Relaxed structures: PtSi on Si(111), with segregated Li

The contact is strained to fit the semiconductor's face, in one or more orientations, and the learned potential PET-MAD chose the terminations. DFT then relaxed each cell, with the semiconductor's middle held.

A periodic cell with two interfaces (Li4Pt40Si149), relaxed in r2SCAN:
193
Lattice="0 6.6622 0 -13.4625 -3.3311 0 0.1173 -3.1137 38.8418" pbc="T T T"
Si -11.539 0 1.178
Si -7.693 0 1.178
Si -3.846 0 1.178
Si 0 0 1.178
Si -9.616 3.331 1.178
Si -5.77 3.331 1.178
Si -1.923 3.331 1.178
Si -11.539 -2.221 1.963
Si -9.616 1.11 1.963
Si -5.77 1.11 1.963
Si -1.923 1.11 1.963
Si -7.693 4.441 1.963
Si -3.846 4.442 1.963
Si 0 4.442 1.963
Si -11.539 -2.221 4.318
Si -7.693 -2.221 4.318
Si -9.616 1.11 4.318
Si -5.77 1.11 4.318
Si -1.923 1.11 4.318
Si -3.846 4.441 4.318
Si 0 4.442 4.318
Si -9.616 -1.11 5.104
Si -5.77 -1.11 5.104
Si -11.539 2.221 5.104
Si -7.693 2.221 5.104
Si -3.846 2.221 5.104
Si 0 2.221 5.104
Si -1.923 5.552 5.104
Si -9.597 -1.15 7.439
Si -0.003 2.199 7.444
Si -5.775 -1.093 7.473
Si -1.924 -1.076 7.461
Si -11.505 2.232 7.464
Si -7.697 2.195 7.489
Si -3.879 2.216 7.489
Si -11.52 -0.02 8.128
Si -1.931 3.35 8.147
Si -13.434 -3.352 8.274
Si -7.719 -0.048 8.307
Si -3.852 -0.011 8.333
Si -9.58 3.323 8.312
Si -5.805 3.367 8.258
Si -11.511 -0.045 10.434
Si -1.89 3.356 10.451
Si -5.837 3.414 10.613
Si -13.384 -3.375 10.656
Si -7.684 -0.126 10.719
Si -3.827 -0.05 10.747
Si -9.436 3.376 10.687
Si -11.421 -2.216 11.345
Si -5.806 1.197 11.335
Si -1.839 1.169 11.289
Si -13.401 0.991 11.354
Si -9.715 1.145 11.373
Si -3.802 4.286 11.486
Pt -7.609 -2.274 11.988
Si -7.96 0.063 13.236
Li -12.381 -3.924 13.427
Li -4.302 0.388 13.469
Si -1.64 1.973 13.482
Si -5.833 -2.268 13.617
Si -11.373 -1.319 13.559
Pt -13.249 0.266 13.644
Pt -6.508 1.988 13.584
Pt -10.201 1.029 13.757
Pt -3.67 3.428 13.8
Si -8.742 2.887 13.92
Si -1.802 4.773 14.146
Pt -9.153 -1.501 14.669
Pt -2.222 0.312 15.059
Pt -13.025 -2.071 15.231
Pt -6.396 -0.534 15.161
Si -6.761 2.053 15.938
Si -0.009 3.7 16.017
Si -10.914 -2.186 16.242
Si -4.222 -0.418 16.21
Si -9.892 0.464 16.173
Pt -11.784 2.072 16.249
Si -3.24 2.222 16.155
Pt -5.084 3.801 16.334
Pt -9.054 2.98 16.566
Pt -2.329 4.61 16.621
Si -7.4 -1.958 16.755
Si -0.577 -0.327 16.793
Pt -7.841 0.522 17.51
Pt -1.116 2.157 17.546
Pt -11.719 -0.401 17.738
Pt -5.035 1.274 17.761
Si -12.093 -4.468 18.639
Si -5.394 -2.773 18.673
Pt -10.453 -2.728 19.001
Pt -3.719 -1.033 19.016
Si -9.637 -0.293 19.024
Si -2.92 1.347 19.024
Si -8.611 2.335 18.985
Si -1.859 3.995 19.017
Pt -7.695 -1.81 19.218
Pt -0.945 -0.163 19.235
Si -12.756 -1.769 19.387
Si -6.024 -0.093 19.451
Pt -13.182 0.727 20.179
Pt -6.514 2.374 20.167
Pt -10.432 1.483 20.535
Pt -3.707 3.11 20.46
Si -10.833 -2.679 21.433
Si -4.026 -0.901 21.387
Pt -9.141 -0.873 21.525
Si -7.232 -2.441 21.687
Pt -2.359 0.831 21.721
Si -8.302 1.607 21.733
Si -1.546 3.189 21.661
Pt -13.116 -1.67 21.796
Si -0.388 -0.812 21.805
Pt -6.318 0.059 21.873
Si -11.498 0.073 22.233
Si -4.67 1.792 22.258
Pt -5.104 -2.451 22.878
Pt -2.243 -1.747 23.061
Pt -11.776 -4.159 23.223
Pt -9.078 -3.158 23.227
Si -9.59 -0.687 23.916
Pt -7.881 1.095 24.08
Si -2.753 1.056 24.091
Si -12.847 -2.133 24.229
Si -6.944 -3.331 24.403
Si -5.959 -0.388 24.395
Si -0.153 -1.716 24.625
Pt -11.691 -0.08 24.829
Pt -5.084 1.976 24.844
Pt -1.242 2.829 24.921
Si -3.416 3.692 24.904
Si -9.98 1.788 24.995
Pt -3.79 -0.719 25.235
Pt -7.861 -1.439 25.314
Li -10.529 -2.433 25.54
Pt -0.982 0.155 25.652
Li -5.61 -2.136 26.42
Si -9.525 -4.248 27.328
Si -11.48 -0.683 27.254
Si -5.535 2.236 27.309
Si -1.722 2.542 27.316
Si -13.336 -4.146 27.528
Si -7.606 -0.951 27.596
Si -3.709 -0.908 27.588
Si -11.404 -2.985 28.134
Si -7.522 -3.244 28.15
Si -3.698 -3.183 28.245
Si -9.551 0.23 28.226
Si -5.66 0.142 28.338
Si -13.343 0.286 28.255
Si -1.802 0.318 28.256
Si -7.562 -3.174 30.546
Si -11.394 -3.067 30.532
Si -3.714 -3.14 30.597
Si -13.34 0.245 30.603
Si -9.512 0.217 30.594
Si -1.794 0.256 30.628
Si -5.664 0.204 30.667
Si -11.42 -5.299 31.363
Si -13.315 -1.98 31.375
Si -9.468 -2.015 31.359
Si -5.654 -2.043 31.369
Si -1.805 -1.992 31.373
Si -7.593 1.309 31.4
Si -3.73 1.323 31.404
Si -11.422 -5.334 33.738
Si -13.345 -2.003 33.738
Si -9.499 -2.003 33.738
Si -5.652 -2.003 33.738
Si -1.806 -2.003 33.738
Si -7.576 1.328 33.738
Si -3.729 1.328 33.738
Si -13.345 -4.224 34.524
Si -9.499 -4.224 34.524
Si -11.422 -0.893 34.524
Si -7.576 -0.893 34.524
Si -3.729 -0.893 34.524
Si -5.652 2.438 34.524
Si -1.806 2.438 34.524
Si -13.345 -4.224 36.879
Si -9.499 -4.224 36.879
Si -5.652 -4.224 36.879
Si -11.422 -0.893 36.879
Si -7.576 -0.893 36.879
Si -3.729 -0.893 36.879
Si -1.806 2.438 36.879
Si -11.422 -3.114 37.664
Si -7.576 -3.114 37.664
Si -3.729 -3.114 37.664
Si -13.345 0.217 37.664
Si -9.499 0.217 37.664
Si -5.652 0.217 37.664
Si -1.806 0.217 37.664

A periodic cell with two interfaces (Li4Pt39Si148), relaxed in r2SCAN:
191
Lattice="0 6.6622 0 -13.4625 -3.3311 0 -1.7448 -2.1244 38.2321" pbc="T T T"
Si -13.463 -3.331 1.178
Si -11.539 0 1.178
Si -7.693 0 1.178
Si -3.846 0 1.178
Si -9.616 3.331 1.178
Si -5.77 3.331 1.178
Si -1.923 3.331 1.178
Si -11.539 -2.221 1.963
Si -13.463 1.11 1.963
Si -9.616 1.11 1.963
Si -5.77 1.11 1.963
Si -1.923 1.11 1.963
Si -7.693 4.441 1.963
Si -3.846 4.441 1.963
Si -11.539 -2.221 4.318
Si -13.463 1.11 4.318
Si -9.616 1.11 4.318
Si -5.77 1.11 4.318
Si -1.923 1.11 4.318
Si -7.693 4.441 4.318
Si -3.846 4.441 4.318
Si -13.463 -1.11 5.104
Si -9.616 -1.11 5.104
Si -5.77 -1.11 5.104
Si -11.539 2.221 5.104
Si -7.693 2.221 5.104
Si -3.846 2.221 5.104
Si -1.923 5.552 5.104
Si -3.833 2.255 7.432
Si -1.917 5.552 7.434
Si -13.412 -1.065 7.473
Si -9.625 -1.113 7.506
Si -5.852 -1.111 7.453
Si -11.485 2.219 7.469
Si -7.716 2.207 7.474
Si -3.892 0.004 8.049
Si -13.433 -3.319 8.124
Si -5.778 3.313 8.203
Si -1.893 3.335 8.253
Si -11.5 0.034 8.369
Si -7.749 0.012 8.358
Si -9.594 3.331 8.361
Si -3.947 0.006 10.33
Si -13.441 -3.337 10.43
Si -5.746 3.311 10.544
Si -1.885 3.363 10.629
Si -11.413 0.12 10.815
Si -7.872 0.11 10.765
Si -9.547 3.277 10.789
Si -1.985 0.983 11.086
Si -5.801 1.066 11.342
Si -3.866 4.521 11.25
Si -11.596 -2.206 11.353
Si -7.564 -2.185 11.46
Si -13.447 1.231 11.483
Pt -9.612 1.226 12.076
Li -2.978 2.448 12.831
Li -9.364 -1.268 13.037
Si -2.165 0.059 13.293
Si -5.822 0.04 13.515
Si -12.477 -1.466 13.605
Si -11.528 0.811 13.576
Pt -10.906 3.352 13.589
Pt -3.946 4.98 13.622
Pt -13.543 2.234 13.756
Si -8.531 2.541 13.849
Pt -6.912 4.302 13.831
Si -5.127 2.808 13.887
Si -1.767 4.076 14.225
Pt -1.168 1.742 14.736
Pt -7.922 0.223 14.765
Pt -3.958 0.913 15.009
Pt -10.74 -0.815 15.336
Si -10.37 -3.242 15.879
Si -3.685 -1.587 16.034
Si -7.289 -1.612 16.248
Pt -12.058 1.673 16.194
Si -13.952 -3.421 16.263
Si -6.138 0.95 16.283
Pt -5.441 3.42 16.314
Si -12.931 -0.774 16.383
Pt -8.108 2.531 16.435
Pt -1.37 4.098 16.602
Si -9.722 0.8 16.691
Si -3.073 2.386 16.713
Pt -9.316 -1.82 17.592
Pt -2.607 -0.095 17.562
Pt -12.119 -2.605 17.838
Pt -5.42 -0.832 17.876
Si -11.745 1.563 18.59
Si -4.994 3.26 18.675
Pt -13.411 -0.167 18.909
Pt -6.643 1.548 18.895
Si -8.569 3.053 19.018
Si -14.239 -2.652 19.061
Si -7.532 -0.949 19.085
Pt -9.404 0.646 19.072
Pt -2.705 2.298 19.128
Si -1.857 4.751 19.075
Si -11.105 -1.071 19.375
Si -4.346 0.575 19.483
Pt -10.732 2.992 20.238
Pt -3.97 4.64 20.321
Pt -13.502 2.17 20.601
Pt -6.752 3.881 20.57
Si -13.095 -0.28 21.325
Si -6.294 1.426 21.382
Pt -8.027 -0.281 21.49
Pt -1.284 1.333 21.451
Si -8.902 -2.783 21.709
Pt -10.785 -1.191 21.718
Si -9.941 1.232 21.745
Pt -4.013 0.447 21.85
Si -2.14 -1.213 21.9
Si -3.269 2.832 21.856
Si -12.405 -2.991 22.097
Si -5.715 -1.23 22.114
Pt -12.019 0.974 23.039
Pt -5.392 2.99 23.072
Pt -8.119 2.05 23.229
Pt -1.461 3.484 23.305
Si -14.346 -2.321 23.817
Pt -9.247 -2.066 23.989
Si -7.688 -0.277 24.017
Pt -2.337 -0.712 24.394
Pt -11.894 -3.253 24.473
Pt -5.407 -0.922 24.492
Si -11.121 -0.738 24.587
Si -10.103 1.866 24.596
Si -3.679 3.91 24.603
Si -7.069 -2.788 24.701
Li -3.698 1.339 24.732
Si -13.606 1.631 24.906
Li -6.322 1.549 25.169
Pt -13.308 -0.94 25.344
Pt -9.517 0.131 26.219
Si -1.912 -0.033 26.745
Si -5.567 -0.124 26.832
Si -11.337 -3.257 26.895
Si -3.66 3.323 26.915
Si -7.46 3.37 26.987
Si -13.272 0.571 27.113
Si -13.366 -2.176 27.447
Si -9.413 -1.982 27.479
Si -7.616 1.032 27.479
Si -3.726 1.113 27.657
Si -11.111 1.218 27.663
Si -5.544 -2.239 27.794
Si -1.89 4.566 27.834
Si -13.31 -2.071 29.874
Si -9.439 -2.102 29.884
Si -7.524 1.173 29.887
Si -11.282 1.207 30.002
Si -3.681 1.205 30.01
Si -5.588 -2.144 30.103
Si -1.764 4.555 30.13
Si -13.246 -4.308 30.729
Si -11.359 -1.023 30.744
Si -7.542 -1.015 30.768
Si -3.684 -0.998 30.826
Si -9.391 2.344 30.755
Si -5.621 2.276 30.772
Si -1.749 2.306 30.782
Si -13.284 -4.345 33.129
Si -11.361 -1.014 33.129
Si -7.515 -1.014 33.129
Si -3.668 -1.014 33.129
Si -9.438 2.317 33.129
Si -5.591 2.317 33.129
Si -1.745 2.317 33.129
Si -11.361 -3.235 33.914
Si -7.515 -3.235 33.914
Si -13.284 0.096 33.914
Si -9.438 0.096 33.914
Si -5.591 0.096 33.914
Si -1.745 0.096 33.914
Si -3.668 3.427 33.914
Si -11.361 -3.235 36.269
Si -7.515 -3.235 36.269
Si -13.284 0.096 36.269
Si -9.438 0.096 36.269
Si -5.591 0.096 36.269
Si -1.745 0.096 36.269
Si -3.668 3.427 36.269
Si -13.284 -2.124 37.054
Si -9.438 -2.124 37.054
Si -5.591 -2.124 37.054
Si -11.361 1.207 37.054
Si -7.515 1.207 37.054
Si -3.668 1.207 37.054
Si -1.745 4.538 37.054

A periodic cell with two interfaces (Li2Pt32Si130), relaxed in r2SCAN:
164
Lattice="0 6.6622 0 -11.5393 0 0 1.8561 -1.9278 38.9407" pbc="T T T"
Si -7.693 0 1.178
Si -3.846 0 1.178
Si 0 0 1.178
Si -9.616 3.331 1.178
Si -5.77 3.331 1.178
Si -1.923 3.331 1.178
Si -9.616 1.11 1.963
Si -5.77 1.11 1.963
Si -1.923 1.11 1.963
Si -7.693 4.441 1.963
Si -3.846 4.441 1.963
Si 0 4.441 1.963
Si -9.616 1.11 4.318
Si -5.77 1.11 4.318
Si -1.923 1.11 4.318
Si -7.693 4.441 4.318
Si -3.846 4.441 4.318
Si 0 4.441 4.318
Si -7.693 2.221 5.104
Si -3.846 2.221 5.104
Si 0 2.221 5.104
Si -9.616 5.552 5.104
Si -5.77 5.552 5.104
Si -1.923 5.552 5.104
Si -7.697 2.235 7.445
Si -5.777 5.565 7.448
Si -3.838 2.25 7.469
Si -0.027 2.177 7.47
Si -1.899 5.502 7.466
Si -9.632 5.58 7.47
Si -3.822 0.002 8.134
Si -9.642 3.336 8.148
Si -5.791 3.353 8.243
Si -7.685 0.027 8.251
Si -0.029 -0.038 8.34
Si -1.902 3.29 8.347
Si -3.734 -0.017 10.441
Si -9.685 3.358 10.461
Si -7.666 0.068 10.622
Si -5.787 3.386 10.607
Si -0.06 -0.12 10.751
Si -1.877 3.211 10.76
Si -5.591 1.123 11.286
Si -9.678 1.152 11.271
Si -7.816 4.507 11.336
Si -3.811 4.464 11.274
Si -1.988 0.969 11.662
Si 0.06 4.304 11.651
Li -7.436 2.178 12.641
Si -4.708 1.42 13.519
Si -8.828 4.759 13.51
Si -3.667 4.856 13.548
Si -9.997 1.515 13.558
Pt -2.593 0.372 14.018
Pt 0.574 3.721 14.01
Pt -8.222 0.14 14.582
Pt -5.448 3.456 14.553
Pt -5.35 -0.453 14.849
Pt 0.467 -0.245 14.897
Pt -8.278 2.903 14.912
Pt -2.631 3.059 14.889
Si -0.652 1.798 15.14
Si -1.445 5.064 15.12
Si -6.426 1.531 15.632
Si -7.209 4.894 15.659
Si -3.484 -0.125 16.419
Si -10.202 3.209 16.438
Si -9.348 -0.115 16.67
Si -4.35 3.21 16.659
Pt 0.221 1.32 17.484
Pt -2.57 1.797 17.486
Pt -2.382 4.644 17.489
Pt 0.41 5.123 17.484
Pt -5.303 5.189 17.546
Pt -8.378 1.858 17.567
Pt -5.438 1.34 17.867
Pt -8.242 4.675 17.891
Si -1.549 -0.097 18.623
Si -0.622 3.23 18.632
Si -7.244 -0.001 18.753
Si -6.423 3.327 18.765
Si -10.149 4.881 19.648
Si -9.322 1.617 19.733
Si -3.527 1.578 19.662
Si -4.326 4.947 19.697
Pt 0.342 0.244 20.178
Pt -2.484 3.599 20.24
Pt -5.314 0.277 20.561
Pt -8.345 3.635 20.595
Pt -2.468 -0.254 20.98
Pt -8.154 -0.185 21.01
Pt 0.329 3.037 20.957
Pt -5.431 3.118 21.005
Si -7.218 1.799 21.904
Si -1.466 1.772 21.943
Si -6.419 5.092 21.904
Si -0.667 5.097 21.885
Si -10.175 -0.013 22.36
Si -3.44 3.282 22.497
Si -4.394 0.032 22.831
Si -9.286 3.385 22.867
Pt 0.662 1.853 23.658
Pt -5.247 2.076 23.672
Pt -2.76 5.258 23.685
Pt -8.442 5.435 23.669
Pt 0.132 -0.995 24.23
Pt -8.1 1.57 24.188
Pt -5.627 4.856 24.215
Pt -2.039 2.427 24.334
Si -6.32 0.325 25.078
Si -7.513 3.702 25.103
Si -1.581 0.233 25.176
Si -0.194 3.554 25.231
Si -9.759 0.284 25.314
Si -3.852 3.639 25.273
Li -3.903 0.702 25.526
Si -5.892 0.32 27.472
Si -1.918 0.268 27.527
Si -7.739 3.666 27.483
Si -9.685 0.319 27.634
Si -0.054 3.606 27.562
Si -3.905 3.66 27.599
Si -3.901 1.391 28.275
Si -7.756 1.46 28.334
Si -9.67 4.73 28.319
Si -5.844 4.772 28.327
Si -0.068 1.413 28.398
Si -1.959 4.729 28.363
Si -7.748 1.422 30.691
Si -3.914 1.388 30.661
Si -0.06 1.403 30.735
Si -9.664 4.731 30.684
Si -1.982 4.735 30.711
Si -5.838 4.75 30.685
Si -7.754 -0.806 31.478
Si -3.911 -0.822 31.479
Si -0.051 -0.828 31.485
Si -9.671 2.517 31.487
Si -5.824 2.52 31.468
Si -1.996 2.506 31.478
Si -7.76 -0.817 33.837
Si -3.914 -0.817 33.837
Si -0.067 -0.817 33.837
Si -9.683 2.514 33.837
Si -5.837 2.514 33.837
Si -1.99 2.514 33.837
Si -9.683 0.293 34.622
Si -5.837 0.293 34.622
Si -1.99 0.293 34.622
Si -7.76 3.624 34.622
Si -3.914 3.624 34.622
Si -0.067 3.624 34.622
Si -9.683 0.293 36.978
Si -5.837 0.293 36.978
Si -1.99 0.293 36.978
Si -7.76 3.624 36.978
Si -3.914 3.624 36.978
Si -0.067 3.624 36.978
Si -7.76 1.403 37.763
Si -3.914 1.403 37.763
Si -0.067 1.403 37.763
Si -9.683 4.734 37.763
Si -5.837 4.734 37.763
Si -1.99 4.734 37.763

A periodic cell with two interfaces (Li2Pt36Si114), relaxed in r2SCAN:
152
Lattice="0 6.6622 0 -11.5393 0 0 4.8135 1.2942 35.3612" pbc="T T T"
Si -9.616 3.331 1.178
Si -5.77 3.331 1.178
Si -1.923 3.331 1.178
Si -7.693 6.662 1.178
Si -3.846 6.662 1.178
Si 0 6.662 1.178
Si -9.616 1.11 1.963
Si -5.77 1.11 1.963
Si -1.923 1.11 1.963
Si -7.693 4.441 1.963
Si -3.846 4.441 1.963
Si 0 4.441 1.963
Si -9.616 1.11 4.318
Si -5.77 1.11 4.318
Si -1.923 1.11 4.318
Si -7.693 4.442 4.318
Si -3.846 4.442 4.318
Si 0 4.442 4.318
Si -7.693 2.221 5.104
Si -3.846 2.221 5.104
Si 0 2.221 5.104
Si -9.616 5.552 5.104
Si -5.77 5.552 5.104
Si -1.923 5.552 5.104
Si -3.832 2.237 7.443
Si -5.761 5.571 7.449
Si -1.914 5.564 7.401
Si -7.697 2.134 7.455
Si -9.616 5.511 7.508
Si -0.001 2.185 7.561
Si -5.794 3.324 8.117
Si -1.948 3.369 8.223
Si -3.81 6.692 8.208
Si -9.55 3.27 8.305
Si -0.027 6.592 8.345
Si -7.681 6.579 8.361
Si -6.244 3.892 10.322
Si -2.125 3.907 10.495
Si -3.245 6.849 10.469
Si -8.728 3.336 10.566
Si -0.704 6.003 10.61
Si -7.862 5.87 10.702
Pt -1.454 1.731 11.479
Pt -4.135 4.807 11.467
Li 1.239 0.987 11.569
Pt -7.087 1.869 11.597
Pt 1.528 5.054 11.566
Si -4.854 0.941 12.024
Si -0.076 3.399 12.521
Si -5.767 3.529 12.718
Pt -6.49 5.994 12.818
Pt -0.622 5.998 13.044
Pt -9.34 2.784 13.155
Pt -3.575 2.687 13.259
Si -2.84 5.182 13.445
Si -8.736 5.231 13.566
Si -1.868 1.14 13.92
Si -7.738 1.164 13.936
Pt -4.205 6.872 14.464
Pt 1.596 7.004 14.588
Pt -1.331 3.711 14.683
Pt -7.109 3.809 14.693
Si 0.942 2.868 15.146
Si -4.839 2.878 15.235
Si -5.804 5.529 15.647
Si -0.032 5.512 15.607
Pt -6.441 1.247 15.993
Pt -0.673 1.278 16.042
Pt -9.32 4.682 16.269
Pt -3.561 4.7 16.27
Si -8.688 7.122 16.638
Si -2.93 7.125 16.571
Si -7.722 3.06 17.067
Si -1.952 3.09 17.091
Pt -4.217 2.2 17.6
Pt 1.558 2.218 17.598
Pt -1.323 5.712 17.727
Pt -7.099 5.722 17.796
Si -4.834 4.845 18.289
Si 0.936 4.851 18.284
Si -0.038 0.801 18.715
Si -5.808 0.801 18.804
Pt -6.443 3.216 19.088
Pt -0.673 3.256 19.105
Pt -3.548 6.661 19.314
Pt 2.211 6.67 19.377
Si -8.691 2.396 19.728
Si -2.921 2.416 19.752
Si -7.712 5.053 20.139
Si -1.938 5.068 20.211
Pt 1.553 4.13 20.675
Pt -4.216 4.226 20.671
Pt -1.282 0.927 20.765
Pt -7.085 1.071 20.908
Si -4.735 6.798 21.443
Si 0.921 6.781 21.429
Si -0.087 2.71 21.79
Si -5.719 2.764 21.92
Pt -6.444 5.257 22.11
Pt -0.685 5.156 22.204
Pt -3.497 1.948 22.312
Pt 2.169 1.962 22.546
Si 2.897 4.426 22.651
Si -2.959 4.545 22.835
Si -7.737 7.009 23.333
Pt -1.347 2.898 23.8
Pt 1.57 6.089 23.762
Li -1.629 6.966 23.781
Pt -7.009 3.145 23.899
Pt -4.33 6.222 23.886
Si -3.571 1.949 24.749
Si 0.791 2.063 24.663
Si -0.063 4.619 24.796
Si -6.123 1.105 24.891
Si -4.997 4.04 24.867
Si 2.408 4.056 25.04
Si -2.901 1.361 27.017
Si 0.98 1.376 27.003
Si -4.822 4.582 27.138
Si -0.888 4.684 27.054
Si -6.687 1.257 27.153
Si 2.867 4.626 27.244
Si -2.877 5.769 27.801
Si -0.953 2.446 27.855
Si 2.903 2.38 27.913
Si -6.708 5.712 27.918
Si 0.965 5.82 27.907
Si -4.79 2.387 27.959
Si -4.803 2.405 30.258
Si -0.956 2.405 30.258
Si 2.89 2.405 30.258
Si -6.726 5.736 30.258
Si -2.879 5.736 30.258
Si 0.967 5.736 30.258
Si -6.726 3.515 31.043
Si -2.879 3.515 31.043
Si 0.967 3.515 31.043
Si -4.803 6.846 31.043
Si -0.956 6.846 31.043
Si 2.89 6.846 31.043
Si -6.726 3.515 33.398
Si -2.879 3.515 33.398
Si 0.967 3.515 33.398
Si -4.803 6.846 33.398
Si -0.956 6.846 33.398
Si 2.89 6.846 33.398
Si -6.726 1.294 34.184
Si -2.879 1.294 34.184
Si 0.967 1.294 34.184
Si -4.803 4.625 34.184
Si -0.956 4.625 34.184
Si 2.89 4.625 34.184
